Relaxed structures from a DFT study of Ca on Cd's site at the coherent twin boundary on (111) in CdTe (F-43m)

They can include metastable forms and reference structures, such as a clean host or a free molecule. Learned potentials proposed many of the starting structures, and made any amorphous part.

A guest at one site (CaCd119Te120), relaxed in r2SCAN:
240
Lattice="13.9106 -8.0313 0 0 16.0625 0 0 0 37.8799" pbc="T T T"
Te 6.947 -4.008 2.823
Te 11.563 -3.997 2.788
Te 0.003 0.003 2.82
Te 4.634 0.003 2.821
Te 9.265 0.006 2.823
Te 2.319 4.014 2.82
Te 6.985 4.034 2.788
Te 11.601 4.023 2.823
Te 0.001 8.023 2.823
Te 4.636 8.023 2.823
Te 9.283 8.037 2.823
Te 2.319 12.015 2.788
Cd 13.876 -5.333 3.721
Cd 4.672 2.699 3.722
Cd 2.319 14.686 3.722
Cd 9.266 -5.348 3.765
Cd 6.95 -1.333 3.779
Cd 11.585 -1.332 3.765
Cd 9.282 2.683 3.765
Cd 2.319 6.687 3.779
Cd 6.963 6.699 3.765
Cd 11.599 6.698 3.779
Cd 0 10.701 3.765
Cd 4.637 10.701 3.765
Te 13.773 -5.274 6.55
Te 4.776 2.757 6.55
Te 6.944 -1.331 6.621
Te 11.561 -1.316 6.605
Te 13.909 2.639 6.605
Te 9.309 2.695 6.605
Te 2.319 6.68 6.621
Te 6.988 6.715 6.604
Te 11.605 6.7 6.621
Te 4.64 10.67 6.605
Te 9.24 10.726 6.605
Te 2.319 14.566 6.55
Cd 9.262 -2.669 7.57
Cd 13.873 -2.636 7.564
Ca 2.319 1.34 7.585
Cd 11.593 1.339 7.579
Cd 7.011 1.352 7.564
Cd 13.896 5.301 7.564
Cd 4.677 5.396 7.563
Cd 9.287 5.362 7.57
Cd 2.319 9.355 7.57
Cd 6.956 9.37 7.579
Cd 11.538 9.383 7.564
Cd 4.654 13.332 7.564
Te 11.592 -6.691 10.412
Te 9.274 -2.678 10.414
Te 13.908 -2.68 10.412
Te 6.957 1.341 10.412
Te 11.593 1.337 10.421
Te 4.641 5.352 10.412
Te 9.275 5.354 10.414
Te 2.319 9.367 10.414
Te 6.956 9.369 10.421
Te 0.003 13.382 10.412
Te 4.635 13.382 10.412
Te 2.319 1.337 10.604
Cd 9.275 -5.355 11.364
Cd 13.882 -5.338 11.418
Cd 6.954 -1.339 11.358
Cd 11.593 -1.341 11.364
Cd 4.667 2.693 11.418
Cd 9.274 2.677 11.364
Cd 2.319 6.689 11.358
Cd 6.956 6.69 11.364
Cd 11.595 6.692 11.358
Cd 0.002 10.707 11.364
Cd 4.636 10.707 11.364
Cd 2.319 14.688 11.418
Te 9.271 -5.353 14.203
Te 13.893 -5.345 14.248
Te 6.954 -1.339 14.198
Te 11.588 -1.339 14.203
Te 4.656 2.686 14.248
Te 9.278 2.679 14.203
Te 2.319 6.688 14.198
Te 6.961 6.692 14.203
Te 11.596 6.692 14.198
Te 0.002 10.701 14.203
Te 4.636 10.701 14.203
Te 2.319 14.7 14.248
Cd 9.271 0.001 15.147
Cd 11.598 4.015 15.147
Cd 0 8.024 15.147
Cd 4.639 8.024 15.147
Cd 9.279 8.033 15.147
Cd 6.951 12.046 15.147
Cd 11.573 -4.006 15.174
Cd 4.64 -0.003 15.158
Cd 2.319 4.016 15.158
Cd 6.976 4.025 15.174
Cd 2.319 12.022 15.174
Cd -0.001 16.059 15.158
Te 11.585 -4.013 18.008
Te 4.639 -0.003 17.997
Te 9.273 -0.001 17.987
Te 2.319 4.015 17.997
Te 6.964 4.018 18.008
Te 11.595 4.014 17.986
Te 0 8.027 17.986
Te 4.638 8.027 17.987
Te 9.276 8.03 17.986
Te 2.319 12.035 18.008
Te 6.954 12.045 17.987
Te -0.001 16.059 17.997
Cd 9.265 -2.674 18.942
Cd 2.319 1.336 18.937
Cd 6.957 1.336 18.939
Cd 11.593 1.336 18.931
Cd 0 5.353 18.939
Cd 4.638 5.353 18.939
Cd 9.284 5.357 18.941
Cd 2.319 9.356 18.942
Cd 6.956 9.367 18.931
Cd 11.591 9.367 18.939
Cd 0 13.382 18.939
Cd 4.638 13.382 18.939
Te 9.27 -2.677 21.779
Te 2.319 1.337 21.776
Te 6.956 1.337 21.777
Te 11.592 1.337 21.77
Te 0 5.353 21.777
Te 4.638 5.353 21.777
Te 9.277 5.354 21.778
Te 2.319 9.364 21.779
Te 6.956 9.368 21.77
Te 11.591 9.368 21.777
Te 0 13.383 21.777
Te 4.638 13.383 21.777
Cd 6.953 -1.339 22.724
Cd 11.591 -1.339 22.718
Cd 0 2.676 22.718
Cd 4.637 2.676 22.718
Cd 9.276 2.676 22.718
Cd 2.319 6.688 22.724
Cd 6.957 6.692 22.718
Cd 11.595 6.692 22.724
Cd 0 10.705 22.718
Cd 4.637 10.705 22.718
Cd 9.272 10.707 22.718
Cd 2.319 14.722 22.718
Te 9.273 -5.354 25.556
Te 6.955 -1.339 25.56
Te 11.591 -1.339 25.556
Te -0.001 2.677 25.556
Te 4.637 2.677 25.556
Te 9.274 2.677 25.556
Te 2.318 6.692 25.56
Te 6.956 6.692 25.556
Te 11.592 6.692 25.56
Te 0 10.707 25.556
Te 4.637 10.707 25.556
Te 2.318 14.722 25.556
Cd 11.591 -4.016 26.506
Cd 0.001 0 26.505
Cd 4.635 0 26.505
Cd 9.274 0 26.505
Cd 13.909 0 26.505
Cd 2.318 4.013 26.505
Cd 6.956 4.015 26.506
Cd 11.592 4.014 26.505
Cd 4.638 8.031 26.505
Cd 9.273 8.032 26.505
Cd 2.318 12.046 26.506
Cd 6.955 12.045 26.505
Te 6.955 -4.015 29.348
Te 11.591 -4.014 29.35
Te 0.001 0.002 29.347
Te 4.635 0.002 29.347
Te 9.274 0.002 29.348
Te 13.909 0.001 29.348
Te 2.318 4.015 29.347
Te 6.955 4.017 29.349
Te 11.592 4.016 29.348
Te 4.637 8.033 29.348
Te 9.272 8.033 29.348
Te 2.318 12.047 29.35
Cd 9.273 -5.353 30.295
Cd 2.318 -1.338 30.293
Cd 6.954 -1.337 30.287
Cd 11.591 -1.337 30.295
Cd -0.001 2.678 30.293
Cd 4.637 2.679 30.293
Cd 9.273 2.678 30.295
Cd 2.318 6.693 30.287
Cd 6.955 6.694 30.295
Cd 11.592 6.694 30.287
Cd -0.001 10.709 30.295
Cd 4.637 10.709 30.295
Te 9.272 -5.352 33.133
Te 2.318 -1.336 33.131
Te 6.951 -1.335 33.124
Te 11.591 -1.335 33.133
Te 0 2.679 33.131
Te 4.636 2.679 33.131
Te 9.274 2.679 33.133
Te 13.909 2.678 33.133
Te 2.318 6.691 33.124
Te 6.955 6.696 33.132
Te 11.594 6.697 33.124
Te 4.637 10.71 33.133
Cd 11.592 -6.691 34.073
Cd 4.637 -2.674 34.073
Cd 9.268 -2.672 34.068
Cd 2.318 1.341 34.077
Cd 6.954 1.34 34.073
Cd 11.591 1.341 34.081
Cd 0 5.357 34.073
Cd 4.635 5.357 34.073
Cd 9.278 5.359 34.068
Cd 2.318 9.367 34.068
Cd 6.955 9.372 34.081
Cd -0.001 13.388 34.073
Te 11.593 -6.69 36.911
Te 4.635 -2.674 36.911
Te 9.26 -2.667 36.905
Te 2.318 1.341 36.916
Te 6.953 1.341 36.911
Te 11.592 1.341 36.921
Te 0 5.355 36.911
Te 4.636 5.355 36.911
Te 9.287 5.364 36.906
Te 2.318 9.357 36.906
Te 6.955 9.372 36.921
Te 0.001 13.389 36.911
Cd 11.579 -4.006 37.833
Cd 6.967 4.025 37.833
Cd 2.318 12.035 37.833
Cd 6.95 -4.012 37.864
Cd -0.001 0.002 37.862
Cd 4.637 0.002 37.862
Cd 9.27 0.006 37.864
Cd 13.909 -0.003 37.864
Cd 2.318 4.018 37.862
Cd 11.597 4.019 37.864
Cd 4.638 8.029 37.864
Cd 9.277 8.037 37.864

A guest at one site (CaCd119Te120), relaxed in r2SCAN:
240
Lattice="13.9106 -8.0313 0 0 16.0625 0 0 0 37.8799" pbc="T T T"
Te 11.586 -4.01 2.814
Te 0 0.001 2.821
Te 4.636 0.007 2.829
Te 9.271 0.001 2.821
Te 13.902 0.003 2.814
Te 2.323 4.013 2.829
Te 6.948 4.013 2.829
Te 11.596 4.021 2.814
Te 4.636 8.03 2.821
Te 9.28 8.034 2.814
Te 2.319 12.04 2.814
Te 6.952 12.04 2.814
Cd 9.273 -5.354 3.763
Cd 13.903 -5.348 3.753
Cd 6.953 -1.347 3.753
Cd 11.589 -1.337 3.769
Cd 4.636 2.678 3.804
Cd 9.279 2.683 3.752
Cd 2.309 6.696 3.752
Cd 6.962 6.696 3.752
Cd 11.593 6.695 3.769
Cd -0.001 10.709 3.763
Cd 4.636 10.706 3.769
Cd 2.319 14.716 3.753
Te 9.273 -5.354 6.6
Te 13.892 -5.342 6.59
Te 6.953 -1.36 6.59
Te 11.588 -1.336 6.608
Te 4.636 2.677 6.648
Te 9.291 2.69 6.589
Te 2.299 6.703 6.589
Te 6.974 6.703 6.589
Te 11.595 6.695 6.608
Te -0.001 10.709 6.6
Te 4.636 10.705 6.608
Te 2.319 14.703 6.59
Cd 2.28 1.317 7.516
Cd 6.993 1.317 7.516
Cd 4.636 5.398 7.516
Cd 11.588 -6.691 7.558
Cd 9.274 -2.681 7.558
Cd 13.905 -2.674 7.565
Cd 11.595 1.341 7.558
Cd 9.279 5.358 7.565
Cd 2.314 9.372 7.558
Cd 6.958 9.372 7.558
Cd -0.001 13.382 7.558
Cd 4.636 13.38 7.565
Te 2.16 1.247 10.346
Te 7.114 1.247 10.346
Te 4.637 5.538 10.346
Te 4.637 -2.668 10.41
Te 9.304 -2.701 10.402
Te 11.629 1.325 10.402
Te 0.008 5.35 10.41
Te 9.267 5.35 10.41
Te 13.881 5.33 10.402
Te 2.313 9.408 10.402
Te 6.962 9.408 10.402
Te 11.557 9.356 10.402
Ca 4.638 2.678 11.309
Cd 9.275 -5.354 11.377
Cd 13.85 -5.359 11.361
Cd 6.99 -1.389 11.361
Cd 11.602 -1.344 11.36
Cd 9.335 2.672 11.361
Cd 2.292 6.748 11.361
Cd 6.983 6.748 11.36
Cd 11.583 6.688 11.36
Cd 0.001 10.708 11.377
Cd 4.638 10.719 11.36
Cd 2.284 14.673 11.361
Te 9.275 -5.354 14.212
Te 2.323 -1.341 14.201
Te 6.954 -1.341 14.201
Te 11.593 -1.338 14.199
Te 0.001 2.681 14.201
Te 9.275 2.681 14.201
Te 2.316 6.691 14.201
Te 6.96 6.691 14.201
Te 11.594 6.693 14.199
Te 0.001 10.708 14.212
Te 4.638 10.707 14.199
Te 4.638 2.677 14.341
Cd 0.003 0.001 15.144
Cd 9.273 0.001 15.144
Cd 4.638 8.029 15.144
Cd 6.954 -4.016 15.152
Cd 11.595 -4.014 15.152
Cd 4.638 -0.022 15.194
Cd 2.302 4.025 15.194
Cd 6.975 4.026 15.194
Cd 11.592 4.017 15.152
Cd 0 8.029 15.152
Cd 9.276 8.029 15.152
Cd 2.322 12.047 15.152
Te 11.591 -4.013 17.992
Te 0.003 0 17.985
Te 4.638 -0.018 18.025
Te 9.274 0 17.985
Te 13.908 0 17.992
Te 2.305 4.024 18.025
Te 6.972 4.024 18.025
Te 11.596 4.018 17.992
Te 4.638 8.029 17.985
Te 9.279 8.032 17.992
Te 2.321 12.042 17.992
Te 6.955 12.043 17.992
Cd 11.597 -6.691 18.935
Cd 9.271 -2.676 18.935
Cd 2.317 1.337 18.942
Cd 6.959 1.337 18.941
Cd 11.59 1.341 18.935
Cd 4.638 5.356 18.942
Cd 2.319 9.365 18.935
Cd 6.957 9.365 18.935
Cd 0.005 13.387 18.935
Cd 13.896 -2.669 18.956
Cd 9.291 5.363 18.956
Cd 4.638 13.367 18.957
Te 11.595 -6.692 21.774
Te 9.273 -2.677 21.774
Te 13.906 -2.674 21.791
Te 2.318 1.337 21.781
Te 6.958 1.337 21.781
Te 11.592 1.339 21.774
Te 4.638 5.355 21.781
Te 9.281 5.357 21.791
Te 2.319 9.368 21.774
Te 6.957 9.368 21.774
Te 0.003 13.386 21.774
Te 4.638 13.378 21.791
Cd 9.275 -5.355 22.718
Cd 2.319 -1.34 22.725
Cd 6.957 -1.34 22.725
Cd 11.586 -1.335 22.727
Cd 0 2.677 22.725
Cd 4.638 2.677 22.722
Cd 9.275 2.676 22.724
Cd 2.319 6.693 22.725
Cd 6.957 6.693 22.725
Cd 11.6 6.696 22.727
Cd 0.001 10.708 22.718
Cd 4.638 10.699 22.727
Te 9.274 -5.355 25.557
Te 2.318 -1.339 25.563
Te 6.956 -1.339 25.563
Te 11.59 -1.338 25.564
Te 0 2.676 25.563
Te 4.637 2.677 25.56
Te 9.274 2.676 25.563
Te 2.319 6.693 25.563
Te 6.956 6.693 25.563
Te 11.595 6.694 25.564
Te 0 10.708 25.557
Te 4.637 10.705 25.564
Cd 6.956 -4.017 26.509
Cd 11.591 -4.016 26.509
Cd 0.002 0 26.513
Cd 4.637 0 26.509
Cd 9.272 0 26.513
Cd 2.319 4.015 26.509
Cd 6.955 4.015 26.509
Cd 11.593 4.015 26.509
Cd 0 8.031 26.509
Cd 4.637 8.029 26.514
Cd 9.275 8.032 26.509
Cd 2.318 12.045 26.509
Te 6.955 -4.015 29.352
Te 11.592 -4.016 29.352
Te 0 0 29.356
Te 4.636 0.001 29.353
Te 9.273 0 29.356
Te 2.319 4.015 29.353
Te 6.954 4.016 29.353
Te 11.592 4.015 29.352
Te 0 8.031 29.352
Te 4.636 8.031 29.356
Te 9.273 8.031 29.352
Te 2.318 12.047 29.352
Cd 9.273 -5.354 30.297
Cd 2.319 -1.339 30.298
Cd 6.954 -1.339 30.298
Cd 11.593 -1.339 30.298
Cd 0 2.678 30.298
Cd 4.637 2.677 30.299
Cd 9.273 2.678 30.297
Cd 2.317 6.692 30.297
Cd 6.955 6.692 30.297
Cd 11.591 6.692 30.297
Cd 0 10.709 30.297
Cd 4.637 10.71 30.298
Te 9.273 -5.354 33.134
Te 2.318 -1.338 33.135
Te 6.954 -1.337 33.135
Te 11.593 -1.339 33.135
Te 0 2.677 33.135
Te 4.636 2.677 33.136
Te 9.272 2.677 33.135
Te 2.318 6.692 33.135
Te 6.954 6.692 33.135
Te 11.589 6.692 33.135
Te -0.001 10.709 33.134
Te 4.636 10.711 33.135
Cd 11.592 -6.693 34.076
Cd 4.636 -2.675 34.081
Cd 9.273 -2.676 34.076
Cd 2.318 1.339 34.081
Cd 6.954 1.339 34.081
Cd 11.591 1.339 34.076
Cd 0.001 5.354 34.081
Cd 4.636 5.354 34.081
Cd 9.271 5.354 34.081
Cd 2.318 9.37 34.076
Cd 6.954 9.37 34.076
Cd -0.001 13.386 34.076
Te 11.593 -6.691 36.914
Te 4.636 -2.673 36.92
Te 9.271 -2.676 36.915
Te 2.317 1.339 36.92
Te 6.954 1.339 36.92
Te 11.589 1.34 36.914
Te 0.002 5.352 36.92
Te 4.636 5.354 36.92
Te 9.269 5.352 36.92
Te 2.317 9.368 36.914
Te 6.954 9.368 36.915
Te 0 13.387 36.914
Cd 13.909 -8.031 37.862
Cd 11.589 -4.014 37.856
Cd 4.636 0.004 37.869
Cd 9.273 0 37.862
Cd 13.907 0.001 37.856
Cd 2.321 4.014 37.869
Cd 6.951 4.014 37.869
Cd 11.592 4.018 37.856
Cd 4.636 8.032 37.862
Cd 9.275 8.032 37.856
Cd 2.318 12.045 37.856
Cd 6.953 12.045 37.856

A guest at one site (CaCd119Te120), relaxed in r2SCAN:
240
Lattice="13.9106 -8.0313 0 0 16.0625 0 0 0 37.8799" pbc="T T T"
Te 11.562 -4 2.82
Te 4.639 -0.163 2.763
Te 0.01 0.005 2.831
Te 9.267 0.005 2.831
Te 13.882 0.02 2.82
Te 11.627 4.032 2.82
Te 2.18 4.097 2.763
Te 7.099 4.098 2.763
Te 4.639 8.022 2.831
Te 9.306 8.052 2.82
Te 2.318 12.01 2.82
Te 6.96 12.01 2.82
Cd 9.276 -5.354 3.787
Cd 13.859 -5.346 3.774
Cd 6.978 -1.389 3.774
Cd 11.583 -1.332 3.782
Ca 4.64 2.676 3.781
Cd 9.33 2.685 3.774
Cd 2.287 6.736 3.774
Cd 6.991 6.737 3.774
Cd 11.606 6.699 3.782
Cd 0.002 10.708 3.787
Cd 4.639 10.696 3.782
Cd 2.299 14.673 3.774
Te 9.274 -5.355 6.624
Te 2.317 -1.338 6.617
Te 6.957 -1.338 6.617
Te 11.593 -1.34 6.621
Te 0.001 2.674 6.617
Te 9.273 2.674 6.617
Te 2.321 6.692 6.617
Te 6.953 6.692 6.617
Te 11.592 6.691 6.621
Te 0 10.707 6.624
Te 4.637 10.707 6.621
Te 4.637 2.676 6.799
Cd 11.594 -6.693 7.572
Cd 4.637 -2.676 7.57
Cd 9.272 -2.678 7.572
Cd 2.292 1.322 7.626
Cd 6.982 1.322 7.626
Cd 11.591 1.338 7.572
Cd 0.002 5.352 7.57
Cd 4.637 5.384 7.627
Cd 9.272 5.352 7.57
Cd 2.318 9.366 7.572
Cd 6.956 9.366 7.572
Cd 0.002 13.385 7.572
Te 9.273 -2.681 10.417
Te 13.909 -2.68 10.416
Te 11.591 1.335 10.417
Te 13.906 5.35 10.417
Te 9.27 5.351 10.416
Te 2.315 9.369 10.417
Te 6.953 9.369 10.417
Te 11.588 9.366 10.417
Te 4.634 13.384 10.416
Te 2.3 1.326 10.46
Te 6.969 1.327 10.46
Te 4.634 5.37 10.461
Cd 13.893 -5.352 11.38
Cd 6.955 -1.357 11.381
Cd 11.59 -1.342 11.362
Cd 4.634 2.674 11.355
Cd 9.286 2.68 11.381
Cd 13.908 2.674 11.363
Cd 2.303 6.7 11.381
Cd 6.965 6.7 11.381
Cd 11.588 6.689 11.362
Cd 4.634 10.707 11.362
Cd 9.271 10.705 11.363
Cd 2.313 14.705 11.38
Te 13.903 -5.353 14.215
Te 6.951 -1.347 14.215
Te 11.587 -1.34 14.201
Te 4.633 2.675 14.201
Te 9.275 2.678 14.215
Te 13.907 2.675 14.202
Te 2.31 6.693 14.215
Te 6.957 6.693 14.215
Te 11.59 6.691 14.201
Te 4.633 10.704 14.201
Te 9.27 10.706 14.202
Te 2.316 14.716 14.215
Cd 9.27 -0.003 15.149
Cd 4.633 8.029 15.149
Cd 13.907 8.029 15.149
Cd 11.583 -4.014 15.153
Cd 4.633 0.001 15.15
Cd 13.901 0.001 15.153
Cd 2.318 4.012 15.15
Cd 6.949 4.012 15.15
Cd 11.594 4.017 15.153
Cd 9.276 8.032 15.154
Cd 2.315 12.038 15.153
Cd 6.951 12.038 15.153
Te 11.587 -4.016 17.991
Te 4.634 -0.001 17.989
Te 9.27 -0.001 17.988
Te 13.905 0 17.991
Te 2.315 4.014 17.989
Te 6.952 4.014 17.989
Te 11.591 4.015 17.991
Te 4.634 8.03 17.988
Te 9.272 8.031 17.991
Te 13.907 8.03 17.988
Te 2.315 12.043 17.991
Te 6.952 12.043 17.991
Cd 9.269 -2.677 18.934
Cd 13.907 -2.679 18.931
Cd 2.315 1.337 18.933
Cd 6.952 1.337 18.933
Cd 11.587 1.338 18.934
Cd 4.633 5.353 18.933
Cd 9.27 5.353 18.931
Cd 13.909 5.354 18.934
Cd 2.315 9.366 18.934
Cd 6.952 9.366 18.934
Cd 11.591 9.369 18.934
Cd 4.634 13.384 18.931
Te 11.591 -6.693 21.772
Te 4.635 -2.677 21.769
Te 9.272 -2.677 21.772
Te 13.909 -2.677 21.769
Te 2.317 1.338 21.771
Te 6.954 1.338 21.771
Te 11.59 1.339 21.772
Te 4.635 5.354 21.771
Te 9.272 5.354 21.769
Te 2.317 9.369 21.772
Te 6.954 9.369 21.772
Te -0.001 13.386 21.772
Cd 9.272 -5.354 22.715
Cd 2.318 -1.339 22.714
Cd 6.953 -1.339 22.714
Cd 11.591 -1.339 22.715
Cd -0.001 2.678 22.714
Cd 4.635 2.677 22.714
Cd 9.272 2.678 22.714
Cd 13.909 2.677 22.715
Cd 2.316 6.692 22.714
Cd 6.954 6.692 22.714
Cd 11.59 6.692 22.715
Cd 4.635 10.709 22.715
Te 9.274 -5.353 25.553
Te 2.32 -1.338 25.552
Te 6.955 -1.338 25.552
Te 11.593 -1.338 25.553
Te 0 2.68 25.552
Te 4.637 2.678 25.552
Te 9.274 2.68 25.552
Te 2.317 6.693 25.552
Te 6.957 6.693 25.552
Te 11.592 6.694 25.553
Te 0.001 10.71 25.553
Te 4.637 10.71 25.553
Cd 6.957 -4.015 26.502
Cd 11.592 -4.015 26.502
Cd 0.002 0.002 26.495
Cd 4.638 0.002 26.501
Cd 9.273 0.002 26.495
Cd 2.32 4.017 26.501
Cd 6.955 4.017 26.501
Cd 11.593 4.017 26.502
Cd 0.001 8.034 26.502
Cd 4.638 8.031 26.495
Cd 9.274 8.033 26.502
Cd 2.319 12.048 26.502
Te 6.959 -4.014 29.346
Te 11.594 -4.013 29.346
Te 0.006 0.004 29.338
Te 4.64 0.003 29.344
Te 9.273 0.004 29.338
Te 2.322 4.018 29.345
Te 6.957 4.018 29.344
Te 11.596 4.018 29.346
Te 0.002 8.035 29.346
Te 4.639 8.03 29.338
Te 9.277 8.035 29.346
Te 2.321 12.048 29.346
Cd 9.277 -5.352 30.295
Cd 2.321 -1.336 30.287
Cd 6.959 -1.336 30.287
Cd 11.59 -1.333 30.282
Cd 0.003 2.679 30.287
Cd 4.64 2.68 30.292
Cd 9.276 2.679 30.287
Cd 2.322 6.695 30.287
Cd 6.957 6.695 30.287
Cd 11.6 6.698 30.282
Cd 0.003 10.711 30.295
Cd 4.64 10.705 30.282
Te 9.277 -5.352 33.134
Te 2.323 -1.335 33.125
Te 6.958 -1.335 33.125
Te 11.582 -1.328 33.119
Te 0.005 2.68 33.125
Te 4.64 2.68 33.13
Te 9.276 2.68 33.125
Te 2.322 6.694 33.125
Te 6.959 6.694 33.125
Te 11.609 6.703 33.119
Te 0.004 10.711 33.134
Te 4.64 10.695 33.119
Cd 13.902 -2.667 34.046
Cd 9.29 5.364 34.046
Cd 4.641 13.373 34.046
Cd 11.599 -6.687 34.077
Cd 9.272 -2.674 34.077
Cd 2.322 1.341 34.075
Cd 6.959 1.341 34.075
Cd 11.593 1.345 34.077
Cd 4.641 5.357 34.075
Cd 2.32 9.368 34.077
Cd 6.961 9.368 34.077
Cd 0.008 13.389 34.077
Te 11.603 -6.686 36.916
Te 9.269 -2.671 36.917
Te 13.884 -2.658 36.881
Te 2.325 1.342 36.914
Te 6.955 1.342 36.914
Te 11.588 1.345 36.917
Te 4.64 5.352 36.914
Te 9.307 5.373 36.881
Te 2.321 9.362 36.917
Te 6.959 9.362 36.917
Te 0.012 13.392 36.916
Te 4.64 13.352 36.881
Cd 4.64 -0.04 37.815
Cd 2.286 4.038 37.815
Cd 6.994 4.038 37.815
Cd 11.588 -4.01 37.86
Cd 0.009 0.005 37.869
Cd 9.272 0.005 37.87
Cd 13.907 0.006 37.86
Cd 11.603 4.021 37.86
Cd 4.64 8.027 37.87
Cd 9.284 8.037 37.86
Cd 2.322 12.04 37.86
Cd 6.958 12.04 37.86
